Relaxed point defects in ZnGa4As4S (R3m)

Each is one defect in a periodic cell, named by the atoms that it adds and removes. Nearby atoms may have rearranged, and its site needn't be the most stable one. Unless it was free, the lattice is the bulk crystal's, which may come from another functional.

One S vacancy (As28Ga28S6Zn7, charge +2), relaxed in r2SCAN:
69
Lattice="-7.9538 -6.8882 0 1.9885 -10.3323 0 0 -2.2961 16.2037" pbc="T T T"
S -0.028 -11.507 0.829
S -3.922 -11.444 0.825
S -5.949 -8.103 0.826
S -2.047 -8.023 0.828
S -3.925 -4.604 0.825
S 0.006 -4.558 0.825
Ga -3.942 -11.474 3.153
Ga 0.015 -11.507 3.157
Ga -5.985 -8.073 3.154
Ga -2.026 -7.998 3.156
Ga -3.977 -4.552 3.153
Ga -0.047 -4.59 3.153
Ga -5.971 -14.921 3.582
As -5.961 -12.58 3.938
As -3.971 -9.191 3.946
As -0.044 -9.208 3.934
As -5.925 -5.775 3.936
As -1.975 -12.623 3.966
As -2.004 -5.731 3.961
As 0.005 -2.311 3.965
Ga -3.975 -16.076 6.45
Ga -1.996 -12.626 6.439
Ga -3.979 -9.179 6.419
Ga -0.014 -9.188 6.446
Ga -2 -5.725 6.437
Ga -0.01 -2.295 6.439
Ga -5.972 -12.605 6.451
As -5.963 -17.226 7.236
As -3.977 -13.78 7.228
As -5.958 -10.316 7.241
As -1.992 -10.34 7.239
As -3.967 -6.897 7.235
As 0.001 -6.888 7.216
As -1.988 -3.441 7.242
Ga -5.97 -17.219 9.711
Ga -3.988 -13.775 9.7
Ga -5.964 -10.329 9.708
Ga -1.992 -10.334 9.707
Ga -3.985 -6.886 9.702
Ga 0.003 -6.893 9.684
Ga -1.988 -3.437 9.703
As -5.96 -14.93 10.515
As -1.98 -14.925 10.487
As -3.971 -11.487 10.506
As 0.007 -11.483 10.517
As -5.96 -8.039 10.515
As -1.982 -8.037 10.487
As 0.008 -4.605 10.485
Ga -1.986 -14.928 12.931
Ga -1.988 -8.025 12.931
Ga -0.014 -4.598 12.927
Ga -5.967 -14.887 12.972
Ga -3.978 -11.479 12.958
Ga -0.033 -11.501 12.972
Ga -5.937 -8.056 12.971
As -3.977 -16.084 13.748
As 0.018 -9.196 13.747
As -5.964 -12.614 13.778
As -1.995 -12.647 13.783
As -3.951 -9.192 13.779
As -1.982 -5.746 13.778
As 0.008 -2.297 13.75
Zn -3.465 -15.79 16.018
Zn -0.497 -8.898 16.022
Zn 0.001 -2.891 16.022
Zn -5.914 -12.679 16.162
Zn -1.967 -12.574 16.169
Zn -4.035 -9.194 16.164
Zn -1.975 -5.739 16.181

One S vacancy (As28Ga28S6Zn7, charge -2), loosely relaxed in r2SCAN:
69
Lattice="-7.9538 -6.8882 0 1.9885 -10.3323 0 0 -2.2961 16.2037" pbc="T T T"
Zn -2.045 -10.379 0.049
Zn -5.966 -10.338 0.05
Zn -4.023 -6.895 0.043
Zn -1.994 -3.289 0.046
Zn -3.994 -14.035 0.096
Zn -5.671 -16.773 0.234
Zn -0.065 -6.839 0.278
S -4.024 -11.613 0.806
S 0.023 -11.361 0.813
S -2.136 -8.089 0.826
S -0.067 -4.45 0.825
S -5.928 -8.068 0.862
S -3.915 -4.599 0.855
Ga -6.447 -14.755 1.877
Ga -0.015 -11.451 3.135
Ga -4.037 -11.546 3.15
Ga -1.994 -8.102 3.156
Ga -5.932 -7.958 3.209
Ga -4.019 -4.665 3.214
Ga 0.045 -4.577 3.157
As -5.98 -12.846 3.749
As 0.133 -9.124 3.761
As -4.129 -15.978 3.874
As -1.973 -12.652 3.933
As -1.957 -5.775 3.929
As 0.016 -2.282 3.946
As -3.984 -9.242 3.959
Ga -3.922 -16.097 6.31
Ga -5.936 -12.705 6.255
Ga 0.083 -9.17 6.273
Ga -1.964 -12.643 6.393
Ga -3.948 -9.222 6.409
Ga -1.951 -5.769 6.39
Ga 0.016 -2.307 6.396
As -5.915 -17.23 7.211
As -3.947 -13.809 7.212
As -5.939 -10.403 7.179
As -1.904 -10.338 7.191
As -3.934 -6.923 7.231
As 0.052 -6.913 7.222
As -1.959 -3.473 7.249
Ga -5.969 -17.219 9.676
Ga -3.984 -13.785 9.679
Ga -5.964 -10.358 9.657
Ga -1.947 -10.326 9.674
Ga -3.969 -6.899 9.695
Ga 0.013 -6.893 9.703
Ga -1.984 -3.445 9.723
As -1.99 -14.94 10.533
As -3.948 -11.483 10.493
As -5.961 -8.058 10.497
As -5.954 -14.94 10.56
As 0.026 -11.483 10.574
As -1.966 -8.045 10.551
As 0.017 -4.596 10.555
Ga -2.021 -14.927 13.015
Ga -3.981 -11.464 12.979
Ga -5.997 -8.041 12.974
Ga -1.984 -8.033 13.041
Ga -6.008 -14.929 13.052
Ga 0.009 -11.458 13.076
Ga -0.009 -4.54 13.055
As -5.959 -12.617 13.827
As -2.002 -12.634 13.824
As -3.99 -9.176 13.815
As -1.996 -5.723 13.83
As -4.004 -16.101 13.859
As -0.011 -9.18 13.973
As 0.021 -2.256 13.953

One S vacancy (As28Ga28S6Zn7, charge +1, atomic moments summing to 0.5 μB), loosely relaxed in r2SCAN:
69
Lattice="-7.9538 -6.8882 0 1.9885 -10.3323 0 0 -2.2961 16.2037" pbc="T T T"
Zn -1.974 -3.446 -0.002
S -0.024 -11.507 0.837
S -3.929 -11.446 0.845
S -5.95 -8.095 0.841
S -2.048 -8.032 0.844
S -3.924 -4.604 0.84
S 0.005 -4.553 0.841
Ga -5.981 -14.912 2.963
Ga -3.99 -11.475 3.19
Ga -0.005 -11.474 3.181
Ga -5.975 -8.027 3.185
Ga -2.004 -8.035 3.187
Ga -3.986 -4.584 3.184
Ga -0.009 -4.585 3.185
As -4 -16.057 3.916
As -5.968 -12.649 3.922
As 0.017 -9.174 3.913
As -1.985 -12.625 3.96
As -3.98 -9.187 3.963
As -1.99 -5.741 3.958
As 0.002 -2.296 3.964
Ga -3.998 -16.063 6.404
Ga -5.973 -12.636 6.406
Ga -1.998 -12.626 6.426
Ga -3.981 -9.182 6.427
Ga 0.006 -9.177 6.398
Ga -1.998 -5.735 6.426
Ga -0.006 -2.295 6.43
As -5.964 -17.224 7.235
As -3.978 -13.781 7.23
As -5.959 -10.34 7.227
As -1.975 -10.333 7.221
As -3.984 -6.889 7.225
As 0.003 -6.892 7.223
As -1.988 -3.445 7.241
Ga -5.97 -17.219 9.703
Ga -3.986 -13.775 9.695
Ga -5.966 -10.337 9.692
Ga -1.985 -10.329 9.688
Ga -3.986 -6.884 9.693
Ga 0.002 -6.893 9.687
Ga -1.992 -3.44 9.702
As -5.959 -14.931 10.522
As -1.984 -14.927 10.507
As -3.965 -11.484 10.505
As 0.007 -11.483 10.522
As -5.96 -8.044 10.513
As -1.982 -8.038 10.502
As 0.007 -4.603 10.501
Ga -5.967 -14.895 12.982
Ga -1.986 -14.928 12.958
Ga -3.977 -11.48 12.963
Ga -0.022 -11.494 12.981
Ga -5.938 -8.051 12.973
Ga -1.989 -8.03 12.959
Ga -0.007 -4.598 12.951
As -3.977 -16.085 13.782
As -5.958 -12.619 13.799
As -1.989 -12.641 13.796
As -3.956 -9.196 13.799
As 0.019 -9.196 13.788
As -1.978 -5.747 13.796
As 0.014 -2.294 13.775
Zn -3.536 -15.831 16.087
Zn -0.42 -8.943 16.102
Zn 0.004 -2.8 16.081
Zn -5.919 -12.673 16.193
Zn -1.968 -12.587 16.191
Zn -4.03 -9.189 16.192

One S vacancy (As28Ga28S6Zn7, charge -1, atomic moments summing to 0.5 μB), loosely relaxed in r2SCAN:
69
Lattice="-7.9538 -6.8882 0 1.9885 -10.3323 0 0 -2.2961 16.2037" pbc="T T T"
Zn -5.962 -10.325 0.022
Zn -1.973 -10.297 0.038
Zn -3.992 -6.919 0.023
Zn -1.93 -3.409 0.026
Zn -5.933 -17.109 0.264
Zn 0.095 -6.922 0.266
S -3.952 -11.457 0.84
S -0.021 -11.483 0.837
S -5.935 -8.072 0.842
S -2.028 -8.041 0.844
S -3.911 -4.593 0.832
S 0.009 -4.536 0.832
Ga -6.301 -15.09 2.122
Ga -4.069 -11.541 3.201
Ga -0.063 -11.493 3.173
Ga -2.039 -8.091 3.181
Ga -5.985 -7.99 3.18
Ga -4.046 -4.64 3.19
Ga 0.022 -4.601 3.172
As -4.159 -15.991 3.791
As -6.009 -12.856 3.775
As 0.021 -9.181 3.842
As -2.006 -5.766 3.937
As -0.02 -2.302 3.947
As -2.021 -12.664 3.96
As -4.029 -9.227 3.963
Ga -4.013 -16.056 6.286
Ga -5.978 -12.671 6.271
Ga 0.023 -9.165 6.33
Ga -2.009 -12.635 6.417
Ga -3.989 -9.194 6.415
Ga -2 -5.751 6.403
Ga -0.006 -2.298 6.401
As -5.958 -17.223 7.212
As -3.996 -13.792 7.213
As -5.967 -10.378 7.196
As -1.959 -10.329 7.206
As -4.003 -6.89 7.206
As 0.011 -6.891 7.224
As -1.987 -3.451 7.239
Ga -5.966 -17.211 9.681
Ga -3.993 -13.778 9.681
Ga -5.969 -10.345 9.67
Ga -1.964 -10.321 9.681
Ga -3.985 -6.888 9.688
Ga -0.002 -6.879 9.701
Ga -1.978 -3.43 9.704
As -5.964 -14.929 10.547
As -1.978 -14.923 10.501
As -3.955 -11.48 10.5
As -5.965 -8.049 10.521
As -1.974 -8.039 10.545
As 0.025 -11.474 10.557
As 0.013 -4.584 10.552
Ga -5.994 -14.912 13.028
Ga -1.963 -14.899 12.961
Ga -3.961 -11.471 12.976
Ga 0.038 -11.455 13.047
Ga -5.969 -8.057 13.004
Ga -1.951 -8.036 13.039
Ga 0.013 -4.539 13.042
As -3.954 -16.066 13.77
As -5.94 -12.616 13.816
As -1.965 -12.62 13.819
As -3.954 -9.184 13.814
As -1.966 -5.727 13.815
As 0.037 -9.192 13.967
As 0.026 -2.262 13.965
Zn -3.533 -15.833 16.087

One S vacancy (As28Ga28S6Zn7, charge -3, atomic moments summing to 0.6 μB), loosely relaxed in r2SCAN:
69
Lattice="-7.9538 -6.8882 0 1.9885 -10.3323 0 0 -2.2961 16.2037" pbc="T T T"
Zn -5.927 -10.358 0.07
Zn -2.016 -10.316 0.076
Zn -4.024 -6.899 0.065
Zn -2.005 -3.392 0.07
Zn -5.872 -17.132 0.232
Zn -4.02 -13.944 0.226
Zn -0.026 -6.842 0.292
S -0.044 -11.482 0.844
S -3.954 -11.49 0.853
S -5.92 -8.113 0.88
S -2.108 -8.04 0.855
S -3.896 -4.628 0.872
S -0.033 -4.457 0.854
Ga -6.134 -14.878 1.315
Ga -4.06 -11.515 3.202
Ga -0.043 -11.401 3.188
Ga -1.934 -8.1 3.192
Ga -5.941 -7.949 3.234
Ga -4.013 -4.676 3.228
Ga 0.1 -4.583 3.196
As 0.213 -9.074 3.745
As -4.145 -15.962 3.839
As -5.957 -12.873 3.772
As -1.989 -12.659 3.937
As -1.934 -5.757 3.935
As -0.005 -2.269 3.941
As -3.966 -9.201 3.962
Ga -5.957 -12.643 6.23
Ga 0.029 -9.175 6.216
Ga -3.952 -16.083 6.275
Ga -1.995 -12.633 6.391
Ga -3.969 -9.193 6.407
Ga -1.959 -5.756 6.391
Ga 0.007 -2.279 6.39
As -5.949 -17.198 7.2
As -3.983 -13.799 7.198
As -5.957 -10.366 7.206
As -1.938 -10.328 7.205
As -3.957 -6.894 7.234
As 0.049 -6.912 7.2
As -1.972 -3.453 7.24
Ga -5.971 -17.212 9.666
Ga -3.99 -13.779 9.664
Ga -5.97 -10.334 9.673
Ga -1.971 -10.328 9.674
Ga -3.981 -6.887 9.694
Ga 0.009 -6.894 9.671
Ga -1.989 -3.44 9.711
As -1.993 -14.926 10.542
As -3.964 -11.484 10.512
As -5.968 -8.04 10.534
As -1.974 -8.041 10.537
As 0.012 -4.601 10.542
As -5.957 -14.935 10.554
As 0.018 -11.477 10.561
Ga -2.025 -14.93 13.033
Ga -3.982 -11.471 12.996
Ga -6.002 -8.022 13.025
Ga -1.976 -8.04 13.028
Ga -0.012 -4.565 13.037
Ga -5.99 -14.943 13.053
Ga 0.007 -11.451 13.061
As -5.959 -12.631 13.836
As -1.989 -12.627 13.84
As -3.986 -9.176 13.828
As -1.996 -5.739 13.838
As -3.991 -16.085 13.93
As 0.002 -2.291 13.932
As -0.007 -9.179 13.96

One As vacancy (As27Ga28S7Zn7, charge +3), relaxed in r2SCAN:
69
Lattice="-7.9538 -6.8882 0 1.9885 -10.3323 0 0 -2.2961 16.2037" pbc="T T T"
Zn -2.02 -3.405 0.049
Zn -4.005 -13.82 0.054
Zn 1.941 -10.356 0.056
Zn -1.989 -10.282 0.052
Zn -3.926 -6.879 0.056
Zn 0.042 -6.916 0.061
Zn -5.971 -10.329 0.643
S -5.961 -14.955 0.823
S -3.979 -11.489 0.806
S -0.025 -11.474 0.818
S -5.955 -8.032 0.813
S -1.967 -8.019 0.82
S -3.977 -4.591 0.812
S -0.009 -4.593 0.814
Ga -3.986 -4.588 3.149
Ga -5.98 -14.924 3.163
Ga -3.972 -11.485 3.181
Ga -0.009 -11.472 3.159
Ga -5.974 -8.016 3.183
Ga -1.996 -8.036 3.16
Ga -0.019 -4.597 3.185
As -5.962 -12.634 3.941
As -1.977 -12.638 3.937
As -3.975 -9.188 3.934
As -0.002 -9.188 3.939
As -5.965 -5.729 3.939
As -1.997 -5.748 3.937
As 0 -2.297 3.933
Ga -3.974 -16.067 6.402
Ga -5.973 -12.628 6.41
Ga -1.996 -12.63 6.4
Ga -3.983 -9.182 6.402
Ga -0.007 -9.181 6.396
Ga -1.992 -5.739 6.402
Ga -0.001 -2.295 6.397
As -5.96 -17.223 7.187
As -3.973 -13.78 7.21
As -5.959 -10.337 7.211
As -1.982 -10.34 7.194
As -3.97 -6.892 7.201
As 0.003 -6.894 7.211
As -1.982 -3.445 7.197
Ga -5.976 -17.237 9.625
Ga -1.967 -10.333 9.633
Ga -3.974 -6.886 9.642
Ga -1.996 -3.422 9.639
Ga -3.938 -13.802 9.654
Ga -5.966 -10.29 9.658
Ga -0.043 -6.912 9.657
As -5.959 -14.917 10.441
As -3.979 -11.495 10.443
As 0.022 -4.607 10.449
As -1.957 -14.938 10.48
As 0.015 -11.481 10.502
As -2.002 -8.057 10.483
As -5.958 -8.017 10.475
Ga -5.974 -15.392 12.782
Ga -3.553 -11.24 12.776
Ga -0.424 -4.36 12.785
Ga -2.012 -14.921 12.909
Ga -5.95 -8.043 12.9
Ga -2.002 -8.035 12.91
Ga 0.027 -11.462 12.96
As -3.953 -16.075 13.834
As -1.949 -12.653 13.832
As -3.984 -9.162 13.836
As -0.034 -9.161 13.843
As -2.028 -5.78 13.828
As 0.048 -2.274 13.837

One As vacancy (As27Ga28S7Zn7, charge -3), loosely relaxed in r2SCAN:
69
Lattice="-7.9538 -6.8882 0 1.9885 -10.3323 0 0 -2.2961 16.2037" pbc="T T T"
Zn -5.959 -17.211 0.047
Zn -3.998 -13.735 0.001
Zn -5.973 -10.415 0.061
Zn -2.059 -10.381 0.077
Zn -3.984 -6.899 0.057
Zn -1.961 -3.488 0.062
S -5.975 -14.9 0.733
S 0.009 -11.487 0.834
S -5.97 -8.055 0.838
S -2.004 -8.075 0.838
S -3.981 -4.596 0.833
S -0.01 -4.634 0.85
S -4.015 -11.531 0.908
Ga -5.953 -14.114 3.046
Ga 0.107 -11.446 3.194
Ga -2.045 -8.184 3.219
Ga -5.994 -8.024 3.218
Ga -3.978 -4.611 3.217
Ga 0.327 -5.094 3.356
Ga -4.356 -12.029 3.471
As -4.113 -15.954 3.885
As -1.943 -12.605 3.941
As -4.082 -9.423 3.918
As 0.174 -9.028 3.881
As -2.017 -5.841 3.933
As 0.036 -2.486 3.908
Ga -5.932 -12.43 5.87
Ga -3.986 -15.995 6.345
Ga 0.019 -9.101 6.349
Ga -1.966 -12.636 6.394
Ga -4.018 -9.178 6.371
Ga -1.983 -5.768 6.382
Ga 0.025 -2.28 6.366
As 0.11 -6.796 7.135
As -5.957 -17.2 7.196
As -4.026 -13.696 7.16
As -5.961 -10.33 7.245
As -1.961 -10.301 7.182
As -3.996 -6.874 7.197
As -1.957 -3.455 7.22
Ga -3.981 -13.751 9.612
Ga -1.985 -10.309 9.642
Ga 0.016 -6.856 9.6
Ga -5.968 -17.204 9.655
Ga -5.965 -10.318 9.678
Ga -3.993 -6.873 9.652
Ga -1.974 -3.441 9.667
As -5.955 -14.907 10.492
As -1.982 -14.911 10.49
As -3.958 -11.471 10.508
As 0.007 -11.477 10.501
As -5.962 -8.028 10.513
As -1.975 -8.012 10.473
As 0.019 -4.593 10.525
Ga -2.006 -8.017 12.949
Ga -5.971 -14.913 12.963
Ga -1.992 -14.913 12.961
Ga -3.974 -11.476 12.982
Ga -0.008 -11.48 12.975
Ga -5.973 -8.032 12.978
Ga -0.007 -4.593 12.991
As -3.965 -16.07 13.783
As -5.956 -12.629 13.823
As -1.984 -12.636 13.832
As -3.972 -9.182 13.819
As -0.013 -9.181 13.768
As -1.99 -5.74 13.821
As 0.006 -2.299 13.816
Zn -0.006 -9.16 16.192

One As vacancy (As27Ga28S7Zn7, charge +1), loosely relaxed in r2SCAN:
69
Lattice="-7.9538 -6.8882 0 1.9885 -10.3323 0 0 -2.2961 16.2037" pbc="T T T"
Zn -5.975 -10.33 0.504
S -5.964 -14.947 0.807
S -3.981 -11.474 0.807
S -0.023 -11.478 0.786
S -5.965 -8.039 0.816
S -1.976 -8.013 0.802
S -3.99 -4.588 0.79
S -0.006 -4.591 0.819
Ga -5.983 -14.931 3.135
Ga -0.014 -11.473 3.114
Ga -1.995 -8.029 3.13
Ga -3.991 -4.587 3.117
Ga -3.98 -11.481 3.165
Ga -5.974 -8.026 3.169
Ga -0.019 -4.59 3.169
As -5.967 -12.639 3.93
As -1.975 -12.638 3.929
As -3.969 -9.186 3.933
As -0.007 -9.193 3.932
As -5.965 -5.734 3.931
As -2.002 -5.743 3.93
As -0.008 -2.291 3.933
Ga -3.977 -16.076 6.401
Ga -5.97 -12.631 6.402
Ga -1.98 -12.631 6.407
Ga -3.977 -9.182 6.407
Ga -0.013 -9.192 6.405
Ga -1.996 -5.732 6.402
Ga -0.007 -2.287 6.408
As -5.961 -17.216 7.221
As -3.964 -13.784 7.198
As -5.962 -10.334 7.197
As -1.989 -10.348 7.231
As -3.969 -6.891 7.218
As -0.001 -6.898 7.194
As -1.971 -3.451 7.238
Ga -0.003 -6.9 9.65
Ga -5.957 -17.21 9.692
Ga -3.972 -13.79 9.651
Ga -5.972 -10.328 9.654
Ga -1.989 -10.337 9.704
Ga -3.97 -6.884 9.685
Ga -1.977 -3.45 9.719
As -5.958 -14.899 10.49
As -1.972 -14.929 10.507
As -3.998 -11.505 10.47
As 0.021 -11.48 10.502
As -1.98 -8.05 10.502
As -5.956 -8.036 10.488
As 0.044 -4.628 10.502
Ga -4.13 -11.536 12.92
Ga -6.016 -7.983 12.942
Ga -1.935 -14.905 12.977
Ga -5.978 -14.679 12.951
Ga 0.051 -11.474 12.951
Ga -2.011 -8.125 12.963
Ga 0.211 -4.774 12.965
As -4.01 -15.968 13.778
As -2.042 -12.57 13.773
As -4.066 -9.218 13.791
As 0.072 -9.122 13.792
As -1.936 -5.825 13.788
As 0.046 -2.375 13.786
Zn -4.004 -16.092 16.176
Zn -1.985 -12.585 16.175
Zn 1.959 -12.631 16.187
Zn -3.951 -9.169 16.192
Zn 0.02 -9.207 16.195
Zn -2.02 -5.723 16.184

One As vacancy (As27Ga28S7Zn7, charge -1), loosely relaxed in r2SCAN:
69
Lattice="-7.9538 -6.8882 0 1.9885 -10.3323 0 0 -2.2961 16.2037" pbc="T T T"
Zn -1.949 -10.361 0.003
Zn -7.893 -6.898 0.014
Zn -3.944 -6.925 0.023
Zn -5.972 -10.422 0.054
Zn 0.067 -6.849 0.059
Zn -1.862 -3.523 0.107
S -5.877 -14.921 0.762
S -3.933 -11.545 0.756
S 0.068 -11.493 0.812
S -5.934 -8.076 0.817
S -1.952 -8.085 0.821
S -3.901 -4.623 0.824
S 0.149 -4.691 1.112
Ga -5.608 -14.454 3.062
Ga -4.211 -12.006 3.063
Ga 0.104 -11.364 3.135
Ga -1.997 -8.199 3.166
Ga -5.943 -8.084 3.156
Ga -3.838 -4.595 3.174
Ga 0.315 -4.828 3.722
As -1.93 -12.58 3.892
As -4.051 -9.474 3.885
As 0.225 -8.988 3.894
As -5.884 -5.729 3.906
As -1.951 -5.879 3.984
As 0.015 -2.327 3.974
Ga -6.317 -12.434 6.065
Ga -4.058 -9.196 6.349
Ga -4.042 -15.999 6.357
Ga -2.065 -12.59 6.351
Ga -0.035 -9.11 6.36
Ga -2.106 -5.749 6.424
Ga -0.073 -2.205 6.417
As -4.172 -13.649 7.014
As -6.013 -17.151 7.226
As -6.051 -10.287 7.22
As -2.016 -10.292 7.186
As -4.081 -6.893 7.21
As -0.086 -6.846 7.233
As -2.059 -3.421 7.202
Ga -4.061 -13.717 9.556
Ga -6 -17.188 9.681
Ga -6.012 -10.33 9.677
Ga -2.015 -10.298 9.662
Ga -4.026 -6.877 9.669
Ga -0.031 -6.86 9.689
Ga -2.029 -3.419 9.664
As -2.038 -14.897 10.442
As -5.981 -14.896 10.496
As -3.998 -11.466 10.488
As -0.02 -11.46 10.505
As -5.996 -8.037 10.494
As -2.015 -8.014 10.507
As -0.036 -4.579 10.522
Ga -1.984 -14.92 12.945
Ga -5.968 -14.911 12.972
Ga -3.987 -11.487 12.977
Ga -0.004 -11.464 12.981
Ga -5.968 -8.047 12.955
Ga -1.988 -8.029 12.982
Ga -0.01 -4.588 12.99
As -3.953 -16.084 13.738
As -5.968 -12.634 13.824
As -1.977 -12.638 13.785
As -3.967 -9.193 13.8
As 0.01 -9.175 13.825
As -1.966 -5.751 13.849
As 0.011 -2.292 13.8
Zn -3.909 -16.095 16.134

One As vacancy (As27Ga28S7Zn7, charge -2, atomic moments summing to 0.6 μB), relaxed in r2SCAN:
69
Lattice="-7.9538 -6.8882 0 1.9885 -10.3323 0 0 -2.2961 16.2037" pbc="T T T"
Zn -5.988 -10.408 0.04
Zn -1.993 -10.358 0.035
Zn -7.922 -6.873 0.034
Zn -3.967 -6.908 0.041
Zn 0.032 -6.839 0.028
Zn -1.899 -3.503 0.075
S -5.924 -14.891 0.771
S -3.976 -11.534 0.806
S 0.036 -11.477 0.819
S -5.959 -8.057 0.824
S -1.981 -8.072 0.83
S -3.931 -4.606 0.834
S 0.056 -4.643 0.942
Ga -5.734 -14.3 3.094
Ga -4.265 -12.003 3.17
Ga 0.112 -11.391 3.161
Ga -2.026 -8.182 3.192
Ga -5.981 -8.057 3.182
Ga -3.884 -4.597 3.202
Ga 0.416 -4.987 3.556
As -3.985 -16.007 3.899
As -1.936 -12.58 3.909
As -4.076 -9.456 3.895
As 0.198 -8.989 3.897
As 0.017 -2.415 3.935
As -1.958 -5.856 3.96
Ga -6.145 -12.481 6.009
Ga -4.017 -16.002 6.357
Ga -2.022 -12.613 6.366
Ga -4.045 -9.2 6.357
Ga -0.022 -9.106 6.363
Ga -2.049 -5.762 6.403
Ga -0.026 -2.242 6.38
As -4.092 -13.681 7.107
As -5.993 -17.177 7.208
As -6.014 -10.319 7.229
As -1.998 -10.303 7.186
As -4.043 -6.893 7.201
As -0.008 -6.832 7.214
As -2.012 -3.437 7.202
Ga -4.02 -13.737 9.598
Ga -5.991 -17.197 9.666
Ga -5.999 -10.327 9.675
Ga -2.004 -10.303 9.655
Ga -4.015 -6.879 9.661
Ga -0.017 -6.863 9.666
Ga -2.013 -3.431 9.657
As -5.97 -14.905 10.498
As -2.012 -14.909 10.471
As -3.983 -11.466 10.495
As -0.012 -11.472 10.501
As -5.986 -8.034 10.502
As -2.003 -8.016 10.502
As -0.021 -4.583 10.523
Ga -5.969 -14.915 12.97
Ga -1.991 -14.919 12.955
Ga -3.98 -11.479 12.975
Ga -0.006 -11.471 12.976
Ga -5.972 -8.041 12.965
Ga -1.998 -8.024 12.975
Ga -0.009 -4.587 12.989
As -3.96 -16.081 13.766
As -5.961 -12.629 13.813
As -1.981 -12.636 13.805
As -3.972 -9.189 13.812
As 0 -9.18 13.8
As -1.98 -5.741 13.83
As 0.006 -2.292 13.81
Zn -3.941 -16.078 16.175

One As vacancy (As27Ga28S7Zn7, charge -4, atomic moments summing to 0.6 μB), loosely relaxed in r2SCAN:
69
Lattice="-7.9538 -6.8882 0 1.9885 -10.3323 0 0 -2.2961 16.2037" pbc="T T T"
Zn -4.011 -13.747 0.034
Zn -5.969 -10.401 0.045
Zn 0.027 -6.873 0.034
Zn -5.966 -17.185 0.062
Zn -2.046 -10.368 0.067
Zn -3.986 -6.895 0.062
Zn -1.956 -3.479 0.069
S -5.962 -14.906 0.798
S -3.998 -11.504 0.836
S 0.001 -11.481 0.836
S -1.996 -8.055 0.832
S -5.972 -8.05 0.83
S -3.974 -4.596 0.836
S 0.002 -4.617 0.81
Ga 0.018 -11.455 3.226
Ga -2.037 -8.094 3.231
Ga -6 -8.012 3.23
Ga -3.953 -4.602 3.239
Ga -5.936 -14.185 3.263
Ga -4.534 -11.916 3.399
Ga 0.539 -4.988 3.351
As -4.065 -15.984 3.901
As -2.05 -12.591 3.91
As -4.05 -9.343 3.912
As 0.112 -9.074 3.899
As -1.908 -5.751 3.905
As 0.001 -2.426 3.903
Ga -5.956 -12.576 5.799
Ga -3.974 -16.015 6.355
Ga -1.997 -12.652 6.36
Ga -4.026 -9.189 6.362
Ga -0.01 -9.128 6.355
Ga -1.97 -5.768 6.355
Ga 0.034 -2.291 6.354
As -5.958 -17.21 7.195
As -4.03 -13.721 7.177
As -5.962 -10.398 7.192
As -1.979 -10.328 7.189
As -3.981 -6.887 7.203
As 0.087 -6.829 7.161
As -1.968 -3.452 7.201
Ga -5.963 -17.205 9.645
Ga -3.974 -13.763 9.615
Ga -5.967 -10.327 9.628
Ga -1.987 -10.32 9.641
Ga 0.003 -6.874 9.607
Ga -1.979 -3.441 9.647
Ga -3.979 -6.877 9.655
As -5.954 -14.912 10.498
As -1.977 -14.915 10.5
As -3.964 -11.476 10.502
As 0.013 -11.479 10.498
As -5.958 -8.039 10.499
As -1.975 -8.029 10.497
As 0.015 -4.595 10.509
Ga -5.968 -14.92 12.967
Ga -1.992 -14.919 12.969
Ga -3.976 -11.475 12.972
Ga -0.003 -11.477 12.97
Ga -5.972 -8.034 12.969
Ga -1.996 -8.025 12.97
Ga -0.006 -4.589 12.976
As -3.965 -16.078 13.8
As -5.957 -12.627 13.807
As -1.98 -12.631 13.819
As -3.973 -9.185 13.821
As -0.001 -9.187 13.797
As -1.985 -5.739 13.821
As 0.007 -2.298 13.818

One Zn vacancy (As28Ga28S7Zn6, charge -2), relaxed in r2SCAN:
69
Lattice="-7.9538 -6.8882 0 1.9885 -10.3323 0 0 -2.2961 16.2037" pbc="T T T"
Zn -4.027 -13.781 0.023
Zn -1.957 -10.382 0.022
Zn -5.939 -10.285 0.019
Zn -3.981 -6.955 0.013
Zn 0.074 -6.869 0.022
Zn -2.038 -3.4 0.014
S -5.956 -14.843 0.809
S -3.974 -11.484 0.814
S -0.077 -11.534 0.813
S -5.874 -8.082 0.808
S -1.938 -8.043 0.799
S -3.989 -4.629 0.798
S -0.011 -4.563 0.798
Ga -5.968 -14.893 3.06
Ga -3.989 -11.476 3.123
Ga -0.037 -11.492 3.063
Ga -5.948 -8.049 3.058
Ga -1.981 -8.041 3.106
Ga -3.996 -4.597 3.107
Ga -0.007 -4.574 3.105
As -5.971 -12.623 3.941
As -1.997 -12.642 3.939
As -3.962 -9.187 3.941
As 0.018 -9.194 3.903
As -5.975 -5.754 3.903
As -1.984 -5.743 3.915
As 0.002 -2.282 3.9
Ga -3.989 -16.076 6.362
Ga -5.976 -12.618 6.394
Ga -2.006 -12.634 6.394
Ga -3.974 -9.185 6.397
Ga -0.004 -9.185 6.363
Ga -1.995 -5.738 6.381
Ga -0.005 -2.292 6.358
As -5.964 -17.228 7.21
As -3.983 -13.79 7.22
As -5.964 -10.328 7.221
As -1.975 -10.342 7.225
As -3.978 -6.889 7.219
As 0.001 -6.894 7.216
As -1.982 -3.446 7.211
Ga -5.971 -17.226 9.686
Ga -3.987 -13.78 9.691
Ga -5.978 -10.324 9.694
Ga -1.98 -10.339 9.702
Ga -3.995 -6.889 9.698
Ga -0.006 -6.875 9.694
Ga -1.982 -3.437 9.687
As -5.966 -14.931 10.51
As -1.979 -14.924 10.505
As -3.973 -11.485 10.505
As 0.016 -11.489 10.535
As -5.97 -8.042 10.533
As -1.985 -8.039 10.502
As 0.007 -4.59 10.533
Ga -5.975 -14.913 12.998
Ga -1.997 -14.923 12.993
Ga -3.973 -11.476 12.994
Ga 0.085 -11.525 13.036
Ga -6.053 -8.075 13.035
Ga -1.989 -8.031 12.982
Ga -0.005 -4.492 13.034
As -3.974 -16.075 13.8
As -5.962 -12.623 13.797
As -1.973 -12.628 13.799
As -3.973 -9.178 13.792
As 0.003 -9.192 13.798
As -1.975 -5.742 13.792
As 0.012 -2.301 14.033
